Relaxed structures from a DFT study of F at the (10-11)[1-210] symmetric tilt grain boundary in hcp Ru

They can include metastable forms and reference structures, such as a clean host or a free molecule. Learned potentials proposed many of the starting structures, and made any amorphous part.

A periodic cell (1 F and 139 Ru atoms), relaxed in r2SCAN with the first 20 atoms held:
140
Lattice="6.7603 -4.8633 0 6.7603 4.8633 0 0 0 28.8611" pbc="T T T"
Ru 6.084 -2.667 0
Ru 8.788 -2.667 0
Ru 2.028 -0.428 0
Ru 4.732 -0.428 0
Ru 7.436 -0.428 0
Ru 10.14 -0.428 0
Ru 12.844 -0.428 0
Ru 4.732 2.196 0
Ru 7.436 2.196 0
Ru 10.14 2.196 0
Ru 7.436 -4.095 1.885
Ru 3.38 0.768 1.885
Ru 6.084 0.768 1.885
Ru 8.788 0.768 1.885
Ru 11.492 0.768 1.885
Ru 7.436 -4.095 26.977
Ru 3.38 0.768 26.977
Ru 6.084 0.768 26.977
Ru 8.788 0.768 26.977
Ru 11.492 0.768 26.977
Ru 4.73 -1.519 2.279
Ru 7.435 -1.518 2.28
Ru 10.138 -1.519 2.279
Ru 6.082 3.344 2.278
Ru 8.787 3.344 2.278
Ru 6.082 -3.009 3.978
Ru 8.788 -3.009 3.978
Ru 4.731 1.853 3.978
Ru 7.435 1.854 3.98
Ru 10.14 1.853 3.978
Ru 0.675 -0.39 4.3
Ru 3.378 -0.394 4.298
Ru 6.083 -0.393 4.298
Ru 8.787 -0.393 4.298
Ru 11.492 -0.394 4.298
Ru 4.731 -1.881 6.02
Ru 7.435 -1.881 6.019
Ru 10.139 -1.881 6.021
Ru 6.082 2.983 6.019
Ru 8.787 2.983 6.02
Ru 6.08 -4.125 6.365
Ru 2.027 0.739 6.365
Ru 4.73 0.739 6.369
Ru 7.434 0.74 6.37
Ru 10.137 0.74 6.369
Ru 3.38 -0.758 8.076
Ru 6.08 -0.757 8.073
Ru 8.789 -0.757 8.073
Ru 11.488 -0.758 8.076
Ru 7.435 4.11 8.064
Ru 4.73 -3 8.418
Ru 7.433 -2.997 8.417
Ru 3.377 1.864 8.418
Ru 6.084 1.866 8.415
Ru 8.783 1.865 8.414
Ru 2.021 0.38 10.14
Ru 4.73 0.378 10.137
Ru 7.433 0.373 10.138
Ru 10.137 0.377 10.137
Ru 12.845 0.38 10.14
Ru 3.361 -1.856 10.481
Ru 6.086 -1.879 10.462
Ru 8.78 -1.879 10.462
Ru 4.745 3.007 10.481
Ru 7.433 2.99 10.46
Ru 7.433 -3.392 12.133
Ru 4.741 -3.372 12.164
Ru 3.366 1.491 12.164
Ru 6.087 1.5 12.156
Ru 8.78 1.5 12.156
Ru 2.042 -0.799 12.531
Ru 4.733 -0.772 12.536
Ru 10.131 -0.772 12.536
Ru 6.063 4.066 12.53
Ru 7.432 -0.787 12.565
F 7.433 -3.786 14.288
Ru 3.365 -2.182 14.436
Ru 3.395 0.417 14.433
Ru 6.058 0.433 14.432
Ru 8.807 0.433 14.432
Ru 11.47 0.417 14.433
Ru 4.739 2.681 14.436
Ru 7.433 2.674 14.427
Ru 6.01 -2.146 14.456
Ru 8.855 -2.144 14.457
Ru 2.029 -0.779 16.323
Ru 4.732 -0.772 16.324
Ru 7.432 -0.776 16.305
Ru 10.133 -0.772 16.325
Ru 6.075 4.086 16.323
Ru 4.742 -3.369 16.703
Ru 7.434 -3.361 16.709
Ru 3.365 1.494 16.702
Ru 6.087 1.514 16.705
Ru 8.78 1.514 16.705
Ru 3.362 -1.851 18.38
Ru 6.085 -1.869 18.4
Ru 8.782 -1.869 18.4
Ru 4.744 3.012 18.38
Ru 7.434 3 18.402
Ru 2.021 0.386 18.721
Ru 4.732 0.382 18.726
Ru 7.433 0.381 18.725
Ru 10.134 0.383 18.726
Ru 12.844 0.386 18.721
Ru 4.729 -2.994 20.442
Ru 7.433 -2.994 20.442
Ru 3.377 1.87 20.442
Ru 6.084 1.873 20.448
Ru 8.782 1.872 20.448
Ru 3.379 -0.751 20.784
Ru 6.081 -0.751 20.79
Ru 8.787 -0.751 20.79
Ru 11.489 -0.751 20.784
Ru 7.434 4.116 20.798
Ru 6.08 -4.119 22.496
Ru 2.028 0.744 22.496
Ru 4.731 0.744 22.492
Ru 7.434 0.746 22.492
Ru 10.138 0.744 22.492
Ru 4.731 -1.876 22.841
Ru 7.435 -1.876 22.842
Ru 10.14 -1.876 22.841
Ru 6.083 2.988 22.843
Ru 8.787 2.988 22.843
Ru 0.675 -0.386 24.562
Ru 3.379 -0.39 24.564
Ru 6.083 -0.389 24.564
Ru 8.787 -0.389 24.564
Ru 11.491 -0.39 24.563
Ru 6.082 -3.007 24.884
Ru 8.788 -3.007 24.884
Ru 4.731 1.855 24.884
Ru 7.435 1.857 24.881
Ru 10.139 1.856 24.884
Ru 4.73 -1.519 26.583
Ru 7.435 -1.518 26.582
Ru 10.139 -1.519 26.583
Ru 6.082 3.344 26.584
Ru 8.787 3.344 26.583

A periodic cell (1 F and 139 Ru atoms), relaxed in r2SCAN with the first 20 atoms held:
140
Lattice="6.7603 -4.8633 0 6.7603 4.8633 0 0 0 28.8611" pbc="T T T"
Ru 6.084 -2.667 0
Ru 8.788 -2.667 0
Ru 2.028 -0.428 0
Ru 4.732 -0.428 0
Ru 7.436 -0.428 0
Ru 10.14 -0.428 0
Ru 12.844 -0.428 0
Ru 4.732 2.196 0
Ru 7.436 2.196 0
Ru 10.14 2.196 0
Ru 7.436 -4.095 1.885
Ru 3.38 0.768 1.885
Ru 6.084 0.768 1.885
Ru 8.788 0.768 1.885
Ru 11.492 0.768 1.885
Ru 7.436 -4.095 26.977
Ru 3.38 0.768 26.977
Ru 6.084 0.768 26.977
Ru 8.788 0.768 26.977
Ru 11.492 0.768 26.977
Ru 4.729 -1.52 2.276
Ru 7.434 -1.522 2.277
Ru 10.139 -1.52 2.276
Ru 6.083 3.343 2.277
Ru 8.786 3.343 2.277
Ru 6.082 -3.014 3.973
Ru 8.788 -3.014 3.972
Ru 4.732 1.849 3.977
Ru 7.434 1.85 3.978
Ru 10.137 1.849 3.977
Ru 0.674 -0.4 4.296
Ru 3.378 -0.397 4.297
Ru 6.083 -0.398 4.297
Ru 8.785 -0.398 4.298
Ru 11.491 -0.397 4.297
Ru 4.729 -1.889 6.015
Ru 7.434 -1.895 6.02
Ru 10.138 -1.889 6.015
Ru 6.079 2.977 6.015
Ru 8.789 2.977 6.014
Ru 6.08 -4.127 6.358
Ru 2.025 0.736 6.358
Ru 4.726 0.73 6.365
Ru 7.433 0.723 6.367
Ru 10.139 0.73 6.364
Ru 3.361 -0.756 8.086
Ru 6.081 -0.769 8.065
Ru 8.785 -0.769 8.064
Ru 11.503 -0.755 8.085
Ru 7.435 4.086 8.062
Ru 4.721 -3.004 8.409
Ru 7.433 -3.016 8.422
Ru 6.081 1.849 8.413
Ru 8.783 1.848 8.412
Ru 3.38 1.857 8.41
Ru 2.019 0.362 10.127
Ru 4.731 0.36 10.13
Ru 7.434 0.35 10.13
Ru 10.132 0.358 10.13
Ru 12.84 0.354 10.112
Ru 6.092 -1.868 10.422
Ru 8.768 -1.875 10.438
Ru 3.367 -1.888 10.457
Ru 4.732 2.97 10.459
Ru 7.433 2.996 10.464
Ru 4.723 -3.392 12.105
Ru 3.378 1.477 12.125
Ru 6.067 1.464 12.152
Ru 8.803 1.463 12.154
Ru 4.749 -0.831 12.547
Ru 7.437 -0.778 12.511
F 7.193 -3.091 12.617
Ru 2.025 -0.852 12.552
Ru 10.115 -0.835 12.551
Ru 6.077 3.993 12.555
Ru 7.431 -4.376 14.328
Ru 3.372 -2.198 14.449
Ru 3.373 0.428 14.396
Ru 6.081 0.423 14.433
Ru 8.784 0.42 14.431
Ru 11.495 0.43 14.393
Ru 4.728 2.665 14.449
Ru 7.436 2.678 14.405
Ru 8.831 -2.157 14.591
Ru 6.039 -2.146 14.612
Ru 4.717 -0.753 16.327
Ru 2.01 -0.73 16.29
Ru 7.434 -0.742 16.347
Ru 10.147 -0.745 16.329
Ru 6.099 4.132 16.294
Ru 4.735 -3.348 16.694
Ru 7.437 -3.344 16.701
Ru 3.375 1.521 16.695
Ru 6.081 1.544 16.714
Ru 8.787 1.542 16.712
Ru 6.083 -1.851 18.407
Ru 8.787 -1.851 18.406
Ru 3.382 -1.848 18.402
Ru 4.728 3.015 18.402
Ru 7.434 3.017 18.401
Ru 2.03 0.393 18.727
Ru 4.733 0.395 18.73
Ru 7.434 0.401 18.734
Ru 10.135 0.395 18.731
Ru 12.839 0.393 18.728
Ru 4.729 -2.983 20.446
Ru 7.434 -2.985 20.446
Ru 3.379 1.881 20.447
Ru 6.084 1.886 20.45
Ru 8.785 1.885 20.45
Ru 3.378 -0.738 20.793
Ru 6.084 -0.736 20.797
Ru 8.787 -0.737 20.797
Ru 11.492 -0.739 20.791
Ru 7.435 4.124 20.791
Ru 6.083 -4.109 22.497
Ru 2.027 0.754 22.497
Ru 4.731 0.752 22.497
Ru 7.435 0.753 22.498
Ru 10.139 0.752 22.498
Ru 4.732 -1.869 22.844
Ru 7.436 -1.869 22.843
Ru 10.14 -1.869 22.844
Ru 6.083 2.996 22.846
Ru 8.788 2.996 22.846
Ru 0.675 -0.384 24.565
Ru 3.38 -0.385 24.566
Ru 6.084 -0.385 24.565
Ru 8.788 -0.385 24.565
Ru 11.491 -0.385 24.565
Ru 6.083 -3.003 24.886
Ru 8.788 -3.003 24.886
Ru 4.732 1.861 24.886
Ru 7.436 1.861 24.885
Ru 10.139 1.861 24.886
Ru 4.73 -1.517 26.584
Ru 7.435 -1.517 26.584
Ru 10.14 -1.517 26.584
Ru 6.083 3.347 26.584
Ru 8.787 3.347 26.584

A periodic cell (1 F and 139 Ru atoms), relaxed in r2SCAN with the first 20 atoms held:
140
Lattice="6.7603 -4.8633 0 6.7603 4.8633 0 0 0 28.8611" pbc="T T T"
Ru 6.084 -2.667 0
Ru 8.788 -2.667 0
Ru 2.028 -0.428 0
Ru 4.732 -0.428 0
Ru 7.436 -0.428 0
Ru 10.14 -0.428 0
Ru 12.844 -0.428 0
Ru 4.732 2.196 0
Ru 7.436 2.196 0
Ru 10.14 2.196 0
Ru 7.436 -4.095 1.885
Ru 3.38 0.768 1.885
Ru 6.084 0.768 1.885
Ru 8.788 0.768 1.885
Ru 11.492 0.768 1.885
Ru 7.436 -4.095 26.977
Ru 3.38 0.768 26.977
Ru 6.084 0.768 26.977
Ru 8.788 0.768 26.977
Ru 11.492 0.768 26.977
Ru 4.73 -1.517 2.277
Ru 7.435 -1.517 2.279
Ru 10.138 -1.517 2.277
Ru 6.082 3.346 2.277
Ru 8.786 3.346 2.277
Ru 6.083 -3.004 3.976
Ru 8.789 -3.004 3.976
Ru 4.731 1.859 3.974
Ru 7.436 1.862 3.977
Ru 10.14 1.86 3.975
Ru 0.675 -0.383 4.3
Ru 3.38 -0.386 4.296
Ru 6.08 -0.387 4.297
Ru 8.79 -0.387 4.298
Ru 11.491 -0.386 4.296
Ru 4.728 -1.875 6.022
Ru 7.435 -1.87 6.013
Ru 10.142 -1.875 6.022
Ru 6.08 2.992 6.017
Ru 8.79 2.991 6.017
Ru 6.083 -4.112 6.362
Ru 4.732 0.747 6.356
Ru 7.434 0.747 6.368
Ru 10.136 0.746 6.355
Ru 2.025 0.752 6.362
Ru 3.379 -0.74 8.076
Ru 6.077 -0.737 8.059
Ru 8.792 -0.738 8.059
Ru 11.491 -0.74 8.076
Ru 7.435 4.115 8.066
Ru 4.744 -2.973 8.436
Ru 7.434 -2.994 8.409
Ru 3.362 1.89 8.436
Ru 6.078 1.874 8.412
Ru 8.79 1.874 8.412
Ru 2.025 0.379 10.13
Ru 7.434 0.436 10.111
Ru 12.843 0.379 10.13
Ru 4.739 0.389 10.155
Ru 10.129 0.389 10.156
Ru 6.061 -1.872 10.419
Ru 8.807 -1.871 10.418
Ru 3.374 -1.859 10.457
Ru 4.733 3.004 10.457
Ru 7.434 3.002 10.464
Ru 7.434 -3.405 12.183
Ru 4.741 -3.332 12.175
F 7.427 -1.283 12.161
Ru 3.366 1.532 12.175
Ru 6.098 1.52 12.154
Ru 8.77 1.52 12.154
Ru 2.047 -0.778 12.537
Ru 6.058 4.086 12.536
Ru 4.693 -0.772 12.562
Ru 10.174 -0.772 12.562
Ru 3.374 -2.24 14.449
Ru 0.673 0.396 14.447
Ru 3.377 0.386 14.436
Ru 6.135 0.365 14.382
Ru 8.731 0.363 14.381
Ru 11.49 0.386 14.436
Ru 4.732 2.624 14.449
Ru 7.434 2.622 14.438
Ru 6.064 -2.258 14.552
Ru 8.803 -2.259 14.552
Ru 2.022 -0.796 16.322
Ru 4.726 -0.776 16.323
Ru 7.432 -0.801 16.318
Ru 10.139 -0.776 16.323
Ru 6.082 4.068 16.322
Ru 4.736 -3.361 16.693
Ru 7.434 -3.375 16.719
Ru 3.371 1.503 16.693
Ru 6.084 1.486 16.678
Ru 8.782 1.487 16.677
Ru 3.378 -1.881 18.401
Ru 6.082 -1.877 18.412
Ru 8.785 -1.877 18.413
Ru 4.728 2.983 18.401
Ru 7.434 2.969 18.394
Ru 2.029 0.364 18.735
Ru 4.73 0.365 18.73
Ru 7.433 0.366 18.723
Ru 10.136 0.365 18.73
Ru 12.838 0.364 18.735
Ru 4.73 -3.006 20.447
Ru 7.433 -3.009 20.449
Ru 3.377 1.857 20.447
Ru 6.081 1.856 20.446
Ru 8.785 1.856 20.445
Ru 3.377 -0.763 20.791
Ru 6.083 -0.761 20.796
Ru 8.786 -0.761 20.796
Ru 11.491 -0.763 20.791
Ru 7.434 4.098 20.789
Ru 6.082 -4.13 22.497
Ru 2.025 0.734 22.497
Ru 4.73 0.734 22.499
Ru 7.434 0.735 22.498
Ru 10.138 0.735 22.499
Ru 4.731 -1.886 22.845
Ru 7.435 -1.885 22.844
Ru 10.139 -1.886 22.845
Ru 6.082 2.977 22.844
Ru 8.787 2.977 22.844
Ru 0.675 -0.396 24.564
Ru 3.38 -0.396 24.565
Ru 6.083 -0.395 24.565
Ru 8.787 -0.395 24.565
Ru 11.491 -0.396 24.565
Ru 6.083 -3.014 24.886
Ru 8.787 -3.013 24.887
Ru 4.731 1.851 24.886
Ru 7.435 1.851 24.886
Ru 10.139 1.85 24.886
Ru 4.73 -1.52 26.584
Ru 7.435 -1.521 26.584
Ru 10.139 -1.521 26.584
Ru 6.083 3.342 26.584
Ru 8.787 3.342 26.584

A periodic cell (1 F and 139 Ru atoms), relaxed in r2SCAN with the first 20 atoms held:
140
Lattice="6.7603 -4.8633 0 6.7603 4.8633 0 0 0 28.8611" pbc="T T T"
Ru 6.084 -2.667 0
Ru 8.788 -2.667 0
Ru 2.028 -0.428 0
Ru 4.732 -0.428 0
Ru 7.436 -0.428 0
Ru 10.14 -0.428 0
Ru 12.844 -0.428 0
Ru 4.732 2.196 0
Ru 7.436 2.196 0
Ru 10.14 2.196 0
Ru 7.436 -4.095 1.885
Ru 3.38 0.768 1.885
Ru 6.084 0.768 1.885
Ru 8.788 0.768 1.885
Ru 11.492 0.768 1.885
Ru 7.436 -4.095 26.977
Ru 3.38 0.768 26.977
Ru 6.084 0.768 26.977
Ru 8.788 0.768 26.977
Ru 11.492 0.768 26.977
Ru 4.731 -1.517 2.276
Ru 7.434 -1.517 2.276
Ru 10.138 -1.517 2.275
Ru 6.082 3.345 2.276
Ru 8.786 3.346 2.275
Ru 6.083 -3.005 3.975
Ru 8.787 -3.006 3.972
Ru 4.731 1.858 3.973
Ru 7.435 1.859 3.973
Ru 10.139 1.858 3.972
Ru 0.673 -0.387 4.294
Ru 3.378 -0.389 4.293
Ru 6.083 -0.388 4.295
Ru 8.787 -0.389 4.293
Ru 11.492 -0.388 4.293
Ru 4.729 -1.874 6.011
Ru 7.435 -1.874 6.011
Ru 10.14 -1.874 6.013
Ru 6.082 2.99 6.015
Ru 8.785 2.989 6.013
Ru 6.081 -4.118 6.36
Ru 2.025 0.748 6.357
Ru 4.73 0.748 6.359
Ru 7.433 0.748 6.359
Ru 10.137 0.747 6.357
Ru 6.082 -0.75 8.065
Ru 3.377 -0.743 8.059
Ru 8.787 -0.743 8.059
Ru 11.487 -0.742 8.06
Ru 7.437 4.121 8.06
Ru 4.727 -2.984 8.404
Ru 7.435 -2.984 8.404
Ru 3.375 1.874 8.407
Ru 6.081 1.869 8.411
Ru 8.787 1.875 8.407
Ru 2.019 0.396 10.137
Ru 4.727 0.387 10.119
Ru 7.434 0.387 10.119
Ru 10.143 0.397 10.138
Ru 12.841 0.383 10.124
Ru 3.368 -1.855 10.446
Ru 6.081 -1.864 10.45
Ru 8.793 -1.856 10.446
Ru 4.726 3.004 10.446
Ru 7.435 3.004 10.445
Ru 4.728 -3.35 12.143
Ru 7.435 -3.35 12.143
Ru 6.081 1.524 12.138
Ru 3.374 1.526 12.162
Ru 8.788 1.525 12.162
Ru 4.733 -0.73 12.471
Ru 7.427 -0.73 12.472
Ru 6.08 4.11 12.538
Ru 2.021 -0.773 12.55
Ru 10.138 -0.773 12.55
Ru 3.32 -2.239 14.407
Ru 8.839 -2.239 14.407
Ru 0.638 0.447 14.435
Ru 3.401 0.373 14.422
Ru 6.079 0.42 14.394
Ru 8.76 0.373 14.423
Ru 11.521 0.447 14.436
Ru 4.707 2.653 14.424
Ru 7.453 2.654 14.426
F 6.073 -1.65 14.921
Ru 2.033 -0.792 16.302
Ru 10.126 -0.792 16.302
Ru 6.079 4.082 16.319
Ru 4.688 -0.778 16.376
Ru 7.471 -0.777 16.376
Ru 3.373 1.495 16.698
Ru 6.081 1.511 16.722
Ru 8.787 1.495 16.699
Ru 7.454 -3.406 16.755
Ru 11.467 1.457 16.756
Ru 3.368 -1.873 18.413
Ru 6.08 -1.887 18.409
Ru 8.792 -1.874 18.413
Ru 4.726 2.983 18.413
Ru 7.434 2.984 18.414
Ru 2.022 0.377 18.73
Ru 4.724 0.365 18.729
Ru 7.436 0.365 18.728
Ru 10.138 0.377 18.732
Ru 12.841 0.363 18.744
Ru 6.081 1.858 20.45
Ru 4.727 -3.001 20.458
Ru 7.435 -3.001 20.458
Ru 3.379 1.856 20.453
Ru 8.781 1.856 20.453
Ru 3.378 -0.761 20.804
Ru 6.081 -0.762 20.797
Ru 8.785 -0.761 20.804
Ru 11.485 -0.761 20.803
Ru 7.438 4.103 20.803
Ru 6.081 -4.128 22.501
Ru 2.025 0.736 22.504
Ru 4.731 0.737 22.503
Ru 7.432 0.737 22.503
Ru 10.137 0.735 22.504
Ru 10.139 -1.884 22.849
Ru 6.082 2.98 22.847
Ru 8.786 2.979 22.848
Ru 4.73 -1.885 22.85
Ru 7.435 -1.885 22.85
Ru 0.674 -0.395 24.568
Ru 3.379 -0.395 24.569
Ru 6.083 -0.394 24.568
Ru 8.787 -0.395 24.569
Ru 11.491 -0.395 24.568
Ru 6.082 -3.012 24.887
Ru 8.787 -3.012 24.89
Ru 4.731 1.851 24.889
Ru 7.434 1.852 24.89
Ru 10.139 1.851 24.89
Ru 4.731 -1.52 26.586
Ru 7.434 -1.52 26.586
Ru 10.138 -1.52 26.586
Ru 6.082 3.342 26.586
Ru 8.786 3.343 26.586

A periodic cell (1 F and 140 Ru atoms), relaxed in r2SCAN with the first 20 atoms held:
141
Lattice="6.7603 -4.8633 0 6.7603 4.8633 0 0 0 28.8611" pbc="T T T"
Ru 6.084 -2.667 0
Ru 8.788 -2.667 0
Ru 2.028 -0.428 0
Ru 4.732 -0.428 0
Ru 7.436 -0.428 0
Ru 10.14 -0.428 0
Ru 12.844 -0.428 0
Ru 4.732 2.196 0
Ru 7.436 2.196 0
Ru 10.14 2.196 0
Ru 7.436 -4.095 1.885
Ru 3.38 0.768 1.885
Ru 6.084 0.768 1.885
Ru 8.788 0.768 1.885
Ru 11.492 0.768 1.885
Ru 7.436 -4.095 26.977
Ru 3.38 0.768 26.977
Ru 6.084 0.768 26.977
Ru 8.788 0.768 26.977
Ru 11.492 0.768 26.977
Ru 4.731 -1.519 2.269
Ru 7.434 -1.519 2.269
Ru 10.138 -1.519 2.268
Ru 6.083 3.344 2.269
Ru 8.787 3.344 2.268
Ru 6.083 -3.011 3.961
Ru 8.787 -3.01 3.96
Ru 4.732 1.853 3.959
Ru 7.435 1.853 3.96
Ru 10.141 1.853 3.96
Ru 0.674 -0.394 4.283
Ru 3.379 -0.394 4.282
Ru 6.083 -0.395 4.281
Ru 8.787 -0.394 4.282
Ru 11.492 -0.394 4.283
Ru 4.729 -1.885 5.995
Ru 7.436 -1.885 5.995
Ru 10.141 -1.883 5.993
Ru 6.082 2.983 5.997
Ru 8.785 2.98 5.993
Ru 6.082 -4.129 6.34
Ru 2.028 0.736 6.337
Ru 4.733 0.741 6.336
Ru 7.431 0.741 6.337
Ru 10.136 0.735 6.337
Ru 3.385 -0.758 8.021
Ru 6.082 -0.751 8.031
Ru 8.78 -0.758 8.022
Ru 11.486 -0.754 8.042
Ru 7.439 4.109 8.042
Ru 4.732 -2.997 8.384
Ru 7.431 -2.997 8.384
Ru 3.377 1.864 8.38
Ru 6.082 1.868 8.391
Ru 8.786 1.863 8.379
Ru 2.031 0.372 10.099
Ru 4.728 0.376 10.088
Ru 7.436 0.376 10.089
Ru 10.131 0.372 10.099
Ru 12.842 0.359 10.092
Ru 3.363 -1.868 10.399
Ru 6.081 -1.873 10.369
Ru 8.8 -1.868 10.399
Ru 4.736 2.989 10.437
Ru 7.426 2.989 10.437
Ru 7.569 -3.444 12.062
Ru 11.354 1.42 12.061
Ru 3.369 1.498 12.127
Ru 8.794 1.498 12.127
Ru 6.081 1.518 12.164
Ru 4.65 -0.661 12.463
Ru 7.51 -0.661 12.463
Ru 6.08 4.092 12.546
Ru 2.045 -0.803 12.553
Ru 10.115 -0.803 12.553
F 6.082 -2.323 12.992
Ru 0.679 0.407 14.447
Ru 3.379 0.412 14.44
Ru 6.08 0.35 14.436
Ru 8.782 0.412 14.44
Ru 11.481 0.407 14.447
Ru 4.745 2.633 14.443
Ru 7.417 2.633 14.443
Ru 3.389 -2.214 14.475
Ru 8.772 -2.214 14.478
Ru 6.081 -2.223 14.963
Ru 2.025 -0.751 16.346
Ru 10.135 -0.751 16.346
Ru 6.08 4.085 16.328
Ru 4.682 -0.732 16.419
Ru 7.477 -0.732 16.419
Ru 3.368 1.53 16.732
Ru 6.081 1.524 16.726
Ru 8.795 1.53 16.732
Ru 4.7 -3.367 16.768
Ru 7.463 -3.366 16.768
Ru 4.728 3.002 18.436
Ru 7.434 3.002 18.436
Ru 3.373 -1.865 18.456
Ru 6.081 -1.858 18.455
Ru 8.79 -1.865 18.456
Ru 2.037 0.373 18.779
Ru 4.728 0.389 18.772
Ru 7.434 0.39 18.773
Ru 10.125 0.374 18.779
Ru 12.841 0.378 18.767
Ru 4.729 -2.995 20.478
Ru 7.433 -2.995 20.478
Ru 3.38 1.873 20.483
Ru 6.081 1.878 20.479
Ru 8.783 1.873 20.483
Ru 3.38 -0.747 20.829
Ru 6.082 -0.744 20.827
Ru 8.784 -0.748 20.829
Ru 11.491 -0.749 20.822
Ru 7.434 4.114 20.822
Ru 6.082 -4.119 22.519
Ru 2.026 0.745 22.522
Ru 4.731 0.748 22.524
Ru 7.433 0.748 22.524
Ru 10.138 0.745 22.523
Ru 4.732 -1.876 22.867
Ru 7.435 -1.876 22.867
Ru 10.138 -1.875 22.87
Ru 6.083 2.989 22.869
Ru 8.788 2.988 22.869
Ru 0.676 -0.389 24.581
Ru 3.38 -0.389 24.579
Ru 6.083 -0.39 24.579
Ru 8.786 -0.389 24.579
Ru 11.491 -0.389 24.58
Ru 6.083 -3.008 24.901
Ru 8.787 -3.007 24.901
Ru 4.732 1.857 24.902
Ru 7.435 1.857 24.902
Ru 10.14 1.857 24.901
Ru 4.73 -1.519 26.594
Ru 7.435 -1.519 26.594
Ru 10.139 -1.518 26.593
Ru 6.083 3.344 26.593
Ru 8.787 3.345 26.593

A periodic cell (1 F and 140 Ru atoms), relaxed in r2SCAN with the first 20 atoms held:
141
Lattice="6.7603 -4.8633 0 6.7603 4.8633 0 0 0 28.8611" pbc="T T T"
Ru 6.084 -2.667 0
Ru 8.788 -2.667 0
Ru 2.028 -0.428 0
Ru 4.732 -0.428 0
Ru 7.436 -0.428 0
Ru 10.14 -0.428 0
Ru 12.844 -0.428 0
Ru 4.732 2.196 0
Ru 7.436 2.196 0
Ru 10.14 2.196 0
Ru 7.436 -4.095 1.885
Ru 3.38 0.768 1.885
Ru 6.084 0.768 1.885
Ru 8.788 0.768 1.885
Ru 11.492 0.768 1.885
Ru 7.436 -4.095 26.977
Ru 3.38 0.768 26.977
Ru 6.084 0.768 26.977
Ru 8.788 0.768 26.977
Ru 11.492 0.768 26.977
Ru 4.731 -1.517 2.269
Ru 7.435 -1.518 2.27
Ru 10.138 -1.516 2.27
Ru 6.082 3.345 2.268
Ru 8.787 3.345 2.268
Ru 6.084 -3.006 3.964
Ru 8.788 -3.006 3.964
Ru 4.732 1.857 3.961
Ru 7.436 1.857 3.961
Ru 10.14 1.857 3.961
Ru 0.675 -0.387 4.283
Ru 3.378 -0.388 4.283
Ru 6.085 -0.391 4.285
Ru 8.786 -0.391 4.285
Ru 11.492 -0.389 4.282
Ru 4.73 -1.878 5.992
Ru 7.435 -1.88 6.002
Ru 10.141 -1.878 5.992
Ru 6.083 2.991 5.994
Ru 8.787 2.991 5.994
Ru 6.082 -4.119 6.341
Ru 2.027 0.744 6.341
Ru 4.731 0.746 6.339
Ru 7.434 0.749 6.345
Ru 10.137 0.746 6.339
Ru 3.388 -0.745 8.032
Ru 6.077 -0.744 8.042
Ru 8.793 -0.744 8.043
Ru 11.482 -0.745 8.032
Ru 7.435 4.111 8.036
Ru 4.732 -2.991 8.385
Ru 7.434 -2.983 8.391
Ru 3.375 1.873 8.385
Ru 6.068 1.883 8.382
Ru 8.8 1.884 8.382
Ru 7.434 0.411 10.013
Ru 2.054 0.362 10.097
Ru 4.722 0.388 10.111
Ru 10.147 0.388 10.112
Ru 12.813 0.363 10.097
Ru 3.401 -1.87 10.429
Ru 6.09 -1.854 10.424
Ru 8.777 -1.853 10.424
Ru 4.705 2.993 10.429
Ru 7.433 2.991 10.43
Ru 7.435 -3.587 11.982
Ru 4.757 -3.365 12.145
Ru 3.352 1.498 12.145
Ru 6.021 1.575 12.159
Ru 8.848 1.574 12.159
Ru 7.433 -0.438 12.311
Ru 4.741 -0.773 12.542
Ru 10.125 -0.773 12.542
Ru 2.049 -0.8 12.56
Ru 6.055 4.064 12.561
F 7.434 -2.11 13.358
Ru 3.354 -2.255 14.438
Ru 3.399 0.366 14.446
Ru 6.085 0.377 14.428
Ru 8.781 0.377 14.429
Ru 11.466 0.366 14.446
Ru 4.753 2.608 14.438
Ru 0.672 0.376 14.451
Ru 7.433 2.631 14.468
Ru 5.892 -2.242 14.72
Ru 8.975 -2.241 14.721
Ru 2.019 -0.777 16.337
Ru 6.086 4.086 16.338
Ru 4.709 -0.751 16.406
Ru 7.432 -0.773 16.369
Ru 10.156 -0.751 16.406
Ru 4.725 -3.364 16.738
Ru 3.381 1.499 16.738
Ru 6.082 1.508 16.731
Ru 8.785 1.508 16.732
Ru 7.434 -3.366 16.751
Ru 3.38 -1.874 18.445
Ru 6.084 -1.874 18.447
Ru 8.782 -1.875 18.448
Ru 4.726 2.989 18.445
Ru 7.433 2.992 18.435
Ru 2.031 0.369 18.763
Ru 4.741 0.366 18.786
Ru 7.433 0.375 18.754
Ru 10.126 0.366 18.786
Ru 12.835 0.369 18.763
Ru 4.728 -3.004 20.475
Ru 7.433 -3.006 20.477
Ru 3.379 1.86 20.474
Ru 6.087 1.866 20.481
Ru 8.78 1.866 20.48
Ru 3.376 -0.758 20.823
Ru 6.085 -0.756 20.826
Ru 8.784 -0.756 20.826
Ru 11.492 -0.758 20.822
Ru 7.434 4.104 20.82
Ru 6.083 -4.126 22.519
Ru 2.025 0.737 22.519
Ru 4.731 0.739 22.521
Ru 7.434 0.74 22.523
Ru 10.138 0.738 22.521
Ru 4.733 -1.883 22.866
Ru 7.435 -1.882 22.866
Ru 10.138 -1.883 22.866
Ru 6.082 2.981 22.867
Ru 8.788 2.982 22.867
Ru 0.675 -0.393 24.578
Ru 3.38 -0.394 24.578
Ru 6.084 -0.394 24.579
Ru 8.787 -0.394 24.578
Ru 11.49 -0.394 24.578
Ru 6.083 -3.011 24.901
Ru 8.788 -3.011 24.901
Ru 4.731 1.853 24.899
Ru 7.435 1.852 24.901
Ru 10.14 1.853 24.9
Ru 4.73 -1.521 26.593
Ru 7.435 -1.521 26.593
Ru 10.14 -1.52 26.593
Ru 6.083 3.343 26.593
Ru 8.787 3.343 26.593
